Relaxed crystal structures

Sc3Pt5Bi4 (P-43m), relaxed in r2SCAN+rVV10:
{"group": "P-43m", "cell": {"a": 6.444}, "sites": [["Sc", "3c", 0, 0.5, 0.5], ["Pt", "1a", 0, 0, 0], ["Pt", "4e", 0.2535, 0.2535, 0.2535], ["Bi", "1b", 0.5, 0.5, 0.5], ["Bi", "3d", 0.5, 0, 0]]}

Y3Pt5Bi5 (R3m), relaxed in r2SCAN+rVV10:
{"group": "R3m", "cell": {"a": 9.531, "c": 11.942}, "sites": [["Y", "9b", 0.1659, 0.8341, 0.3333], ["Pt", "3a", 0, 0, 0.2548], ["Pt", "9b", 0.164, 0.836, 0.5788], ["Pt", "3a", 0, 0, 0.7387], ["Bi", "3a", 0, 0, -0.018], ["Bi", "3a", 0, 0, 0.4961], ["Bi", "9b", 0.8376, 0.1624, 0.1616]]}

Pt3SnBi2 (P63/mmc), relaxed in r2SCAN+rVV10:
{"group": "P6_3/mmc", "cell": {"a": 4.271, "c": 16.577}, "sites": [["Pt", "2a", 0, 0, 0], ["Pt", "4e", 0, 0, 0.1692], ["Sn", "2c", "1/3", "2/3", 0.25], ["Bi", "4f", "1/3", "2/3", 0.5851]]}

Rh2PtBi2Sb (P63/mmc), relaxed in r2SCAN+rVV10:
{"group": "P6_3/mmc", "cell": {"a": 4.128, "c": 16.877}, "sites": [["Pt", "2a", 0, 0, 0], ["Rh", "4e", 0, 0, 0.1705], ["Sb", "2c", "1/3", "2/3", 0.25], ["Bi", "4f", "1/3", "2/3", 0.5884]]}

Pd2PtBi2Sb (P63/mmc), relaxed in r2SCAN+rVV10:
{"group": "P6_3/mmc", "cell": {"a": 4.212, "c": 17.029}, "sites": [["Pt", "2a", 0, 0, 0], ["Pd", "4e", 0, 0, 0.1699], ["Sb", "2c", "1/3", "2/3", 0.25], ["Bi", "4f", "1/3", "2/3", 0.584]]}

Pd4PtBi3Sb (P63/mmc), relaxed in r2SCAN+rVV10:
{"group": "P6_3/mmc", "cell": {"a": 8.812, "c": 5.646}, "sites": [["Pd", "2a", 0, 0, 0], ["Pd", "6g", 0.5, 0, 0], ["Pt", "2c", "1/3", "2/3", 0.25], ["Sb", "2d", "1/3", "2/3", 0.75], ["Bi", "6h", 0.157, 0.314, 0.25]]}

Rh2PtGeBi2 (P63/mmc), relaxed in r2SCAN+rVV10:
{"group": "P6_3/mmc", "cell": {"a": 4.025, "c": 16.868}, "sites": [["Pt", "2a", 0, 0, 0], ["Rh", "4e", 0, 0, 0.174], ["Ge", "2c", "1/3", "2/3", 0.25], ["Bi", "4f", "1/3", "2/3", 0.5916]]}

Rh2PtSnBi2 (P63/mmc), relaxed in r2SCAN+rVV10:
{"group": "P6_3/mmc", "cell": {"a": 4.128, "c": 16.792}, "sites": [["Pt", "2a", 0, 0, 0], ["Rh", "4e", 0, 0, 0.1694], ["Sn", "2c", "1/3", "2/3", 0.25], ["Bi", "4f", "1/3", "2/3", 0.5892]]}

RhPt2SnBi2 (P-3m1), relaxed in r2SCAN+rVV10:
{"group": "P-3m1", "cell": {"a": 4.192, "c": 16.729}, "sites": [["Pt", "1a", 0, 0, 0], ["Pt", "2c", 0, 0, 0.1713], ["Pt", "1b", 0, 0, 0.5], ["Rh", "2c", 0, 0, 0.3322], ["Sn", "2d", "1/3", "2/3", 0.254], ["Bi", "2d", "1/3", "2/3", 0.9141], ["Bi", "2d", "1/3", "2/3", 0.5881]]}

Rh3Pt3Sn2Bi4 (P-3m1), relaxed in r2SCAN+rVV10:
{"group": "P-3m1", "cell": {"a": 4.138, "c": 16.929}, "sites": [["Pt", "1a", 0, 0, 0], ["Pt", "2c", 0, 0, 0.1734], ["Rh", "1b", 0, 0, 0.5], ["Rh", "2c", 0, 0, 0.3337], ["Sn", "2d", "1/3", "2/3", 0.2562], ["Bi", "2d", "1/3", "2/3", 0.9137], ["Bi", "2d", "1/3", "2/3", 0.5832]]}

Rh3Pt3Sn2Bi4 (C2/m), relaxed in r2SCAN+rVV10:
{"group": "C2/m", "cell": {"a": 7.18, "b": 12.483, "c": 5.586, "beta": 90.23}, "sites": [["Rh", "2a", 0, 0, 0], ["Rh", "4g", 0, 0.3476, 0], ["Pt", "2c", 0, 0, 0.5], ["Pt", "4h", 0, 0.3379, 0.5], ["Sn", "4i", 0.3307, 0, 0.2538], ["Bi", "8j", 0.1655, 0.1676, 0.7633]]}
